Relaxed structures: Cmcm ScSi(010) on P63mc Ru7B3(10-10)

7 cells of ScSi(010) on 3 of Ru7B3(10-10), with [201] along [1-213]; the film is strained by +3.1% and −0.3% in the plane and −0.2% along its normal. The learned potential PET-MAD placed the film on the substrate, for up to three pairs of terminations. DFT then relaxed up to 6 Å on each side of the interface, with the rest of the substrate held and the rest of the film rigid, and the same atoms of each slab alone.

The interface (36 B, 84 Ru, 42 Sc and 42 Si atoms), relaxed in r2SCAN+rVV10:
204
Lattice="4.6995 7.4536 0 -9.3991 7.4536 0 0 0 40.32" pbc="T T F"
Ru -0.206 3.723 7.455
Ru -4.905 11.177 7.455
Ru -0.206 11.177 7.455
Ru -1.56 1.412 7.684
B 1.051 2.009 7.715
B -3.657 5.44 7.709
B 1.043 5.44 7.709
Ru -6.264 6.035 7.681
Ru -1.564 6.035 7.681
Ru 3.136 6.035 7.681
Ru -6.259 8.865 7.684
Ru -1.56 8.865 7.684
B -3.649 9.462 7.715
B 1.051 9.462 7.715
B -3.657 12.893 7.709
Ru -8.523 7.452 8.326
Ru -3.824 7.452 8.326
Ru 0.876 7.452 8.326
Ru -2.505 3.724 8.602
Ru 2.194 3.724 8.602
Ru -2.505 11.177 8.602
B -5.853 7.448 9.107
B -1.153 7.448 9.107
B 3.547 7.448 9.107
Ru -0.043 2.343 9.622
Ru -4.743 5.108 9.619
Ru -0.043 5.108 9.619
Ru -4.742 9.796 9.622
Ru -0.043 9.796 9.622
Ru -4.743 12.562 9.619
Ru -7.107 6.022 10.177
Ru -2.407 6.022 10.177
Ru 2.293 6.022 10.177
Ru -7.104 8.882 10.175
Ru -2.405 8.882 10.175
Ru 2.295 8.882 10.175
B -3.38 3.728 10.578
B 1.32 3.729 10.578
B -3.38 11.182 10.578
Ru -9.395 7.453 10.925
Ru -4.695 7.453 10.925
Ru 0.004 7.453 10.925
Ru -1.535 3.726 11.564
Ru -6.234 11.18 11.564
Ru -1.535 11.18 11.564
B -1.106 1.61 11.852
B -5.805 5.843 11.851
B -1.105 5.843 11.851
B 3.594 5.843 11.851
B -5.805 9.064 11.852
B -1.106 9.064 11.852
Ru 0.83 2.366 12.286
Ru -3.87 5.087 12.286
Ru 0.83 5.087 12.286
Ru -3.87 9.82 12.286
Ru 0.83 9.82 12.286
Ru -3.87 12.541 12.286
Ru -7.044 7.454 12.516
Ru -2.345 7.454 12.516
Ru 2.355 7.454 12.516
Ru -9.394 7.454 13.627
Ru -4.694 7.454 13.627
Ru 0.005 7.454 13.627
Ru -1.508 2.369 13.878
Ru -6.224 5.075 13.857
Ru -1.459 5.077 13.9
Ru 3.19 5.092 13.876
Ru -6.248 9.833 13.867
Ru -1.525 9.819 13.851
B -3.424 5.849 14.233
B 1.27 5.88 14.312
B -3.43 9.042 14.266
B 1.26 9.049 14.28
B -8.194 9.075 14.312
B -3.468 13.296 14.288
Ru 0.848 3.75 14.613
Ru -3.811 3.734 14.689
Ru -3.844 11.163 14.663
Ru -2.323 7.426 15.161
Ru -7.093 7.455 15.21
Ru 2.35 7.485 15.281
B -1.106 11.096 15.525
B -0.992 3.678 15.631
B -5.777 11.159 15.553
Ru -4.715 6.091 15.924
Ru -0.047 1.47 16.043
Ru 0.03 6.084 16.042
Ru -4.751 8.833 15.963
Ru -0.01 8.88 16.002
Ru -4.724 13.47 16.027
Ru -2.343 12.527 16.511
Ru -2.383 5.102 16.571
Ru 2.317 5.089 16.57
Ru -7.071 9.81 16.584
Ru -2.401 9.762 16.573
Ru -2.386 2.373 16.685
B -3.48 7.428 16.987
B -8.31 7.468 17.146
Ru -4.647 3.863 17.273
B 1.175 7.761 17.346
Ru -4.671 11.122 17.383
Ru 0.023 3.794 17.591
Ru -6.249 7.447 17.701
Ru -1.52 7.448 17.722
Ru 3.256 7.444 17.817
B -5.775 12.798 18.205
B -5.892 5.42 18.337
B -1.115 5.426 18.363
B -5.873 9.516 18.381
B -1.185 2.197 18.459
Ru -3.927 6.08 18.596
Ru -3.98 8.664 18.626
Ru 0.672 1.372 18.75
Ru -3.762 13.404 18.651
Ru 0.858 6.206 18.753
Ru 0.026 9.236 18.763
Ru -2.223 11.139 18.849
Ru -6.974 11.163 18.917
Ru -2.4 3.855 18.959
B -1.96 9.052 19.141
Sc 0.174 3.729 20.366
Sc -1.59 6.751 20.421
Sc -6.804 7.954 20.384
Sc 1.934 8.854 20.383
Sc -4.891 4.572 20.483
Sc 3.678 5.837 20.53
Sc -3.841 10.123 20.654
Si -4.213 7.299 20.868
Si -2.947 12.702 20.895
Si -0.962 9.471 21.045
Si -0.088 0.991 21.087
Si 1.026 6.297 21.161
Si -6.491 10.684 21.204
Si -2.323 4.102 21.276
Si -1.221 2.556 22.692
Si -3.306 5.783 22.687
Si -8.609 6.851 22.66
Si 0.063 7.896 22.668
Si -5.332 8.98 22.666
Si -1.95 11.103 22.674
Si 2.012 4.741 22.765
Sc -5.964 6.293 23.161
Sc 2.787 7.378 23.24
Sc -2.616 8.446 23.211
Sc -4.645 11.678 23.238
Sc -0.647 5.261 23.279
Sc -7.972 9.491 23.294
Sc 0.721 10.534 23.271
Sc -1.275 2.587 25.427
Sc 2.082 4.716 25.427
Sc -3.289 5.781 25.427
Sc 0.068 7.911 25.427
Sc -5.303 8.976 25.427
Sc -1.946 11.105 25.427
Sc -3.96 14.3 25.427
Si -0.603 5.249 26.008
Si -5.974 6.314 26.008
Si 2.753 7.379 26.008
Si -2.617 8.444 26.008
Si -7.988 9.508 26.008
Si 0.739 10.573 26.008
Si -4.631 11.638 26.008
Si 0.403 3.653 27.59
Si -4.968 4.718 27.59
Si -1.611 6.848 27.59
Si -6.982 7.912 27.59
Si 1.745 8.977 27.59
Si -3.625 10.042 27.59
Si -5.639 13.236 27.59
Sc -0.269 0.99 28.17
Sc -2.283 4.185 28.17
Sc 1.074 6.314 28.17
Sc -4.297 7.379 28.17
Sc -0.94 9.509 28.17
Sc -6.311 10.573 28.17
Sc -2.954 12.703 28.17
Sc 0.402 3.653 30.326
Sc -4.969 4.718 30.326
Sc -1.612 6.848 30.326
Sc -6.983 7.912 30.326
Sc 1.745 8.977 30.326
Sc -3.626 10.042 30.326
Sc -5.64 13.236 30.326
Si -0.27 0.992 30.923
Si -2.284 4.186 30.923
Si 1.073 6.316 30.923
Si -4.298 7.381 30.923
Si -0.941 9.51 30.923
Si -6.312 10.575 30.923
Si -2.955 12.705 30.923
Si -1.276 2.592 32.495
Si 2.081 4.721 32.495
Si -3.29 5.786 32.495
Si 0.067 7.916 32.495
Si -5.304 8.98 32.495
Si -1.948 11.11 32.495
Si -3.962 14.304 32.495
Sc -0.605 5.254 32.945
Sc -5.976 6.319 32.945
Sc 2.752 7.383 32.945
Sc -2.619 8.448 32.945
Sc -7.99 9.513 32.945
Sc 0.738 10.578 32.945
Sc -4.633 11.643 32.945

The strained slab of Cmcm ScSi(010) alone (42 Sc and 42 Si atoms), relaxed in r2SCAN+rVV10:
84
Lattice="4.6995 7.4536 0 -9.3991 7.4536 0 0 0 25.6" pbc="T T F"
Sc 0.395 3.649 6.633
Sc -4.976 4.714 6.633
Sc -1.619 6.843 6.633
Sc -6.989 7.908 6.633
Sc 1.738 8.973 6.633
Sc -3.633 10.038 6.633
Sc -5.647 13.232 6.633
Si -0.276 0.987 7.032
Si -2.29 4.181 7.032
Si 1.067 6.311 7.032
Si -4.304 7.376 7.032
Si -0.947 9.505 7.032
Si -6.318 10.57 7.032
Si -2.961 12.7 7.032
Si -1.283 2.584 8.668
Si 2.074 4.714 8.669
Si -3.297 5.778 8.669
Si 0.06 7.908 8.668
Si -5.311 8.973 8.669
Si -1.954 11.102 8.668
Si -3.968 14.297 8.668
Sc -0.612 5.246 9.244
Sc -5.982 6.311 9.244
Sc 2.745 7.376 9.244
Sc -2.626 8.44 9.244
Sc -7.996 9.505 9.244
Sc 0.731 10.57 9.244
Sc -4.64 11.635 9.244
Sc -1.283 2.584 11.429
Sc 2.073 4.713 11.429
Sc -3.297 5.778 11.429
Sc 0.059 7.908 11.429
Sc -5.311 8.973 11.429
Sc -1.955 11.102 11.429
Sc -3.969 14.297 11.429
Si -0.612 5.246 12.011
Si -5.982 6.311 12.011
Si 2.745 7.376 12.011
Si -2.625 8.441 12.011
Si -7.996 9.505 12.011
Si 0.731 10.57 12.011
Si -4.64 11.635 12.011
Si 0.394 3.65 13.593
Si -4.976 4.715 13.593
Si -1.62 6.845 13.593
Si -6.99 7.909 13.593
Si 1.737 8.974 13.593
Si -3.634 10.039 13.593
Si -5.648 13.234 13.593
Sc -0.277 0.987 14.173
Sc -2.291 4.182 14.173
Sc 1.066 6.311 14.173
Sc -4.305 7.376 14.173
Sc -0.948 9.506 14.173
Sc -6.319 10.57 14.173
Sc -2.962 12.7 14.173
Sc 0.394 3.65 16.328
Sc -4.977 4.715 16.328
Sc -1.62 6.845 16.328
Sc -6.991 7.909 16.328
Sc 1.737 8.974 16.328
Sc -3.634 10.039 16.328
Sc -5.648 13.233 16.328
Si -0.278 0.989 16.925
Si -2.292 4.183 16.925
Si 1.065 6.313 16.925
Si -4.306 7.378 16.925
Si -0.949 9.507 16.925
Si -6.32 10.572 16.925
Si -2.963 12.702 16.925
Si -1.284 2.588 18.497
Si 2.072 4.718 18.497
Si -3.299 5.783 18.497
Si 0.058 7.913 18.497
Si -5.313 8.977 18.497
Si -1.956 11.107 18.497
Si -3.97 14.301 18.497
Sc -0.613 5.251 18.947
Sc -5.984 6.316 18.947
Sc 2.744 7.38 18.947
Sc -2.627 8.445 18.947
Sc -7.998 9.51 18.947
Sc 0.73 10.575 18.947
Sc -4.641 11.64 18.947

The interface (36 B, 84 Ru, 42 Sc and 42 Si atoms), relaxed in r2SCAN+rVV10:
204
Lattice="4.6995 7.4536 0 -9.3991 7.4536 0 0 0 40.32" pbc="T T F"
Ru -2.777 3.712 7.046
Ru 1.922 3.712 7.046
Ru -2.777 11.166 7.046
Ru -0.363 3.729 7.77
Ru -5.063 11.182 7.77
Ru -0.363 11.182 7.77
Ru -1.617 1.491 8.179
B 1.013 2.025 8.185
B -3.686 5.42 8.184
B 1.014 5.42 8.184
Ru -6.323 5.961 8.177
Ru -1.623 5.961 8.177
Ru 3.076 5.961 8.177
Ru -6.316 8.945 8.179
Ru -1.617 8.945 8.179
B -3.686 9.479 8.185
B 1.013 9.479 8.185
B -3.686 12.874 8.184
Ru -8.567 7.453 8.867
Ru -3.867 7.453 8.867
Ru 0.832 7.453 8.867
Ru -2.37 3.727 9.506
Ru 2.33 3.727 9.506
Ru -2.37 11.181 9.506
B -5.876 7.449 9.624
B -1.176 7.449 9.624
B 3.523 7.449 9.624
Ru 0.001 2.327 10.111
Ru -4.699 5.122 10.11
Ru 0.001 5.122 10.11
Ru -4.699 9.781 10.111
Ru 0.001 9.781 10.111
Ru -4.699 12.576 10.11
Ru -7.073 6.054 10.729
Ru -2.373 6.054 10.729
Ru 2.326 6.054 10.729
Ru -7.071 8.85 10.726
Ru -2.371 8.85 10.726
Ru 2.329 8.85 10.726
B -3.499 3.728 11.261
B 1.201 3.728 11.261
B -3.499 11.181 11.261
Ru -9.37 7.454 11.464
Ru -4.671 7.454 11.464
Ru 0.029 7.454 11.464
Ru -1.477 3.726 12.092
Ru -6.177 11.179 12.092
Ru -1.477 11.179 12.092
B -1.105 1.607 12.423
B -5.805 5.847 12.423
B -1.105 5.847 12.423
B 3.594 5.847 12.423
B -5.805 9.06 12.423
B -1.105 9.06 12.423
Ru 0.83 2.366 12.861
Ru -3.87 5.087 12.861
Ru 0.83 5.087 12.861
Ru -3.87 9.82 12.861
Ru 0.83 9.82 12.861
Ru -3.87 12.541 12.861
Ru -7.044 7.454 13.091
Ru -2.345 7.454 13.091
Ru 2.355 7.454 13.091
Ru -4.705 7.445 14.159
Ru 4.695 7.449 14.189
Ru -0.006 7.474 14.168
Ru -1.503 2.361 14.437
Ru -6.21 5.08 14.447
Ru -1.519 5.077 14.4
Ru -1.553 9.845 14.426
Ru 3.197 5.1 14.47
Ru -6.202 9.793 14.456
B 1.248 5.859 14.842
B -3.482 5.84 14.882
B -8.168 9.058 14.864
B -3.49 9.067 14.869
B 1.248 9.055 14.855
B -3.454 13.313 14.887
Ru -3.838 3.721 15.135
Ru 0.86 3.712 15.211
Ru -3.873 11.189 15.23
Ru 2.344 7.449 15.768
Ru -7.058 7.483 15.82
Ru -2.407 7.461 15.775
B -1.038 3.696 16.133
B -5.881 11.157 16.131
B -0.889 11.143 16.301
Ru -0.006 6.044 16.508
Ru -0.076 8.949 16.527
Ru -0.036 1.429 16.605
Ru -4.693 5.873 16.632
Ru -4.744 8.844 16.625
Ru -4.728 13.574 16.646
Ru -2.505 2.389 17.15
Ru -2.296 5.082 17.053
Ru -2.396 9.779 17.147
Ru -2.385 12.553 17.071
Ru 2.315 5.126 17.188
Ru -7.089 9.787 17.29
B 1.119 7.543 17.583
B -3.586 7.336 17.66
B -8.11 7.561 17.737
Ru -4.627 11.2 17.877
Ru -0.081 3.83 18.051
Ru -1.502 7.44 18.209
Ru -6.084 7.336 18.373
Ru 3.033 7.418 18.446
Ru -0.286 11.203 18.436
B -1.049 2.003 18.459
B -5.594 9.493 18.658
B -5.618 12.868 18.695
B -6.282 5.285 18.959
B -1.342 5.308 19.073
Ru 0.719 6.152 19.137
Ru -3.445 5.848 19.227
Ru 0.507 8.831 19.221
B -1.607 9.54 19.162
Ru -3.614 13.455 19.239
Ru 0.581 1.422 19.327
Ru -3.79 8.722 19.266
Sc -2.409 2.84 20.256
Sc -3.417 11.005 20.645
Sc 0.562 4.336 20.823
Sc -1.566 7.667 20.872
Sc -6.758 8.76 20.885
Sc 3.741 6.631 20.959
Si -0.523 10.248 21.012
Sc -5.06 5.612 21.055
Si 1.189 7.464 21.198
Si -2.279 5.18 21.476
Si -0.089 1.773 21.59
Si -7.702 6.167 21.589
Si -4.156 8.28 21.59
Si -6.199 11.426 21.604
Si -1.222 3.454 22.972
Si 0.084 8.739 23.012
Si -1.972 11.967 23.037
Si 2.13 5.555 23.08
Si -3.238 6.65 23.135
Si -5.196 9.846 23.098
Si -8.645 7.709 23.172
Sc -3.934 3.932 23.532
Sc -0.534 6.115 23.602
Sc -5.944 7.187 23.639
Sc 2.736 8.26 23.561
Sc -2.516 9.322 23.641
Sc 1.499 2.919 23.677
Sc -4.611 12.5 23.685
Sc -1.23 3.446 25.813
Sc 2.127 5.576 25.813
Sc -3.244 6.64 25.813
Sc -8.615 7.705 25.813
Sc 0.113 8.77 25.813
Sc -5.258 9.835 25.813
Sc -1.901 11.964 25.813
Si 1.456 2.914 26.394
Si -3.915 3.979 26.394
Si -0.558 6.109 26.394
Si -5.929 7.173 26.394
Si 2.799 8.238 26.394
Si -2.572 9.303 26.394
Si -4.586 12.497 26.394
Si -2.909 2.383 27.976
Si 0.448 4.513 27.976
Si -4.923 5.577 27.976
Si 3.805 6.642 27.976
Si -1.566 7.707 27.976
Si -6.937 8.772 27.976
Si -3.58 10.901 27.976
Sc -0.224 1.849 28.556
Sc -2.238 5.044 28.556
Sc -7.608 6.109 28.556
Sc 1.119 7.173 28.556
Sc -4.252 8.238 28.556
Sc -0.895 10.368 28.556
Sc -6.266 11.433 28.556
Sc -2.909 2.383 30.712
Sc 0.447 4.512 30.712
Sc -4.924 5.577 30.712
Sc 3.804 6.642 30.712
Sc -1.567 7.707 30.712
Sc -6.938 8.772 30.712
Sc -3.581 10.901 30.712
Si -0.224 1.851 31.309
Si -2.239 5.046 31.309
Si -7.609 6.11 31.309
Si 1.118 7.175 31.309
Si -4.253 8.24 31.309
Si -0.896 10.37 31.309
Si -6.267 11.434 31.309
Si -1.231 3.451 32.881
Si 2.126 5.58 32.881
Si -3.245 6.645 32.881
Si -8.616 7.71 32.881
Si 0.112 8.775 32.881
Si -5.259 9.84 32.881
Si -1.902 11.969 32.881
Sc 1.454 2.919 33.331
Sc -3.917 3.983 33.331
Sc -0.56 6.113 33.331
Sc -5.931 7.178 33.331
Sc 2.797 8.243 33.331
Sc -2.574 9.307 33.331
Sc -4.588 12.502 33.331

The interface (36 B, 84 Ru, 42 Sc and 42 Si atoms), relaxed in r2SCAN+rVV10:
204
Lattice="4.6995 7.4536 0 -9.3991 7.4536 0 0 0 40.32" pbc="T T F"
Ru -1.518 1.348 7.205
Ru -6.221 6.097 7.204
Ru -1.521 6.097 7.204
Ru 3.178 6.097 7.204
Ru -6.218 8.801 7.205
Ru -1.518 8.801 7.205
B 1.238 2.057 7.498
B -3.464 5.39 7.492
B 1.236 5.39 7.492
B -3.461 9.511 7.498
B 1.238 9.511 7.498
B -3.464 12.844 7.492
Ru -8.485 7.45 7.799
Ru -3.786 7.45 7.799
Ru 0.914 7.45 7.799
Ru -2.415 3.725 8.313
Ru 2.284 3.725 8.313
Ru -2.415 11.179 8.313
B -5.793 7.449 8.656
B -1.093 7.449 8.656
B 3.606 7.449 8.656
Ru -0.052 2.34 9.123
Ru -4.752 5.108 9.122
Ru -0.052 5.108 9.122
Ru -4.752 9.794 9.123
Ru -0.052 9.794 9.123
Ru -4.752 12.562 9.122
Ru -7.084 6.034 9.685
Ru -2.384 6.034 9.685
Ru 2.315 6.034 9.685
Ru -7.082 8.869 9.684
Ru -2.382 8.869 9.684
Ru 2.317 8.869 9.684
B -3.454 3.726 10.147
B 1.246 3.726 10.147
B -3.454 11.18 10.147
Ru -9.379 7.453 10.48
Ru -4.679 7.453 10.48
Ru 0.02 7.453 10.48
Ru -1.513 3.725 11.04
Ru -6.213 11.179 11.04
Ru -1.513 11.179 11.04
B -1.1 1.609 11.39
B -5.8 5.843 11.389
B -1.101 5.843 11.389
B 3.599 5.843 11.389
B -5.8 9.062 11.39
B -1.1 9.062 11.39
Ru 0.839 2.356 11.81
Ru -3.859 5.098 11.809
Ru 0.84 5.098 11.809
Ru -3.86 9.81 11.81
Ru 0.839 9.81 11.81
Ru -3.859 12.551 11.809
Ru -7.044 7.454 12.044
Ru -2.345 7.454 12.044
Ru 2.355 7.454 12.044
Ru -9.394 7.454 13.155
Ru -4.694 7.454 13.155
Ru 0.005 7.454 13.155
Ru -1.52 2.366 13.385
Ru -6.219 5.087 13.385
Ru -1.52 5.087 13.385
Ru 3.18 5.087 13.385
Ru -6.219 9.82 13.385
Ru -1.52 9.82 13.385
B -3.435 5.856 13.816
B 1.257 5.87 13.833
B -8.15 9.053 13.814
B -3.448 9.052 13.83
B 1.231 9.059 13.836
B -3.432 13.317 13.837
Ru -3.846 11.187 14.146
Ru -3.833 3.715 14.165
Ru 0.885 3.716 14.171
Ru -2.35 7.449 14.782
Ru -7.063 7.479 14.786
Ru 2.352 7.476 14.796
B -1.163 3.72 14.989
B -5.872 11.127 15.002
B -1.135 11.172 14.997
Ru -4.728 6.054 15.51
Ru -0.016 6.137 15.537
Ru -4.739 8.853 15.537
Ru -4.739 13.562 15.518
Ru -0.034 1.406 15.551
Ru -0.02 8.858 15.585
Ru 2.331 5.121 16.017
Ru -2.398 12.59 16.042
Ru -2.357 2.361 16.119
Ru -2.381 5.125 16.137
Ru -2.381 9.808 16.092
Ru -7.084 9.768 16.19
B -3.526 7.468 16.627
Ru -0.043 3.794 16.741
B 1.255 7.598 16.734
B -8.295 7.633 16.844
Ru -4.783 11.205 16.771
Ru -0.077 11.219 16.814
Ru -6.198 7.419 17.355
Ru 3.275 7.57 17.448
Ru -1.522 7.445 17.525
B -0.864 2.136 17.935
B -1.126 9.59 17.925
B -1.188 5.363 18.028
B -6.025 5.434 18.102
Ru 0.895 6.006 18.097
B -5.919 12.897 18.097
Ru -3.861 13.398 18.089
Ru -3.91 5.984 18.183
Ru -3.923 8.845 18.236
B -6.093 9.411 18.238
Ru -2.587 3.657 18.309
Ru 2.138 3.794 18.267
Ru -2.613 11.161 18.256
Ru 0.775 8.844 18.462
Ru -8.231 8.815 18.846
Ru -0.221 3.828 19.312
Ru -4.941 11.055 19.317
Ru -0.29 11.241 19.368
Si -2.675 7.366 19.686
Sc -5.523 7.922 20.265
Sc -1.452 1.423 20.368
Sc -0.022 6.758 20.489
Sc -2.242 9.906 20.656
Sc -4.024 13.154 20.717
Sc -3.073 4.805 20.783
Sc 2.059 3.616 20.887
Si 0.562 9.581 21.017
Si -8.127 8.408 21.243
Si -5.902 5.053 21.334
Si 2.681 6.266 21.416
Si -0.587 4.057 21.566
Si -4.759 10.533 21.561
Si -7.022 6.783 22.767
Si 1.673 7.885 22.825
Si -3.7 8.88 22.878
Si 0.396 2.469 22.985
Si -1.614 5.709 22.956
Si -0.299 11.025 22.977
Si -5.697 12.151 23.033
Sc -1.011 8.374 23.385
Sc -2.34 3.025 23.463
Sc 1.037 5.235 23.542
Sc -4.33 6.239 23.467
Sc 4.356 7.332 23.467
Sc -6.349 9.4 23.51
Sc -2.969 11.563 23.508
Sc 0.356 2.515 25.673
Sc -1.658 5.709 25.673
Sc -7.029 6.774 25.673
Sc 1.699 7.839 25.673
Sc -3.672 8.904 25.673
Sc -0.315 11.033 25.673
Sc -5.686 12.098 25.673
Si -2.329 3.048 26.254
Si 1.028 5.178 26.254
Si -4.343 6.242 26.254
Si 4.385 7.307 26.254
Si -0.986 8.372 26.254
Si -6.357 9.437 26.254
Si -3 11.566 26.254
Si -1.323 1.452 27.836
Si 2.034 3.582 27.836
Si -3.337 4.646 27.836
Si 0.02 6.776 27.836
Si -5.351 7.841 27.836
Si -1.994 9.97 27.836
Si -4.008 13.165 27.836
Sc -0.652 4.113 28.416
Sc -6.022 5.178 28.416
Sc 2.705 6.243 28.416
Sc -2.666 7.307 28.416
Sc -8.037 8.372 28.416
Sc 0.691 9.437 28.416
Sc -4.68 10.502 28.416
Sc -1.323 1.452 30.572
Sc 2.033 3.581 30.572
Sc -3.337 4.646 30.572
Sc 0.019 6.776 30.572
Sc -5.351 7.841 30.572
Sc -1.995 9.97 30.572
Sc -4.009 13.165 30.572
Si -0.652 4.115 31.169
Si -6.023 5.179 31.169
Si 2.704 6.244 31.169
Si -2.667 7.309 31.169
Si -8.037 8.374 31.169
Si 0.69 9.439 31.169
Si -4.681 10.504 31.169
Si 0.355 2.52 32.741
Si -1.659 5.714 32.741
Si -7.03 6.779 32.741
Si 1.698 7.844 32.741
Si -3.673 8.909 32.741
Si -0.316 11.038 32.741
Si -5.687 12.103 32.741
Sc -2.33 3.052 33.191
Sc 1.026 5.182 33.191
Sc -4.344 6.247 33.191
Sc 4.383 7.312 33.191
Sc -0.988 8.376 33.191
Sc -6.359 9.441 33.191
Sc -3.002 11.571 33.191
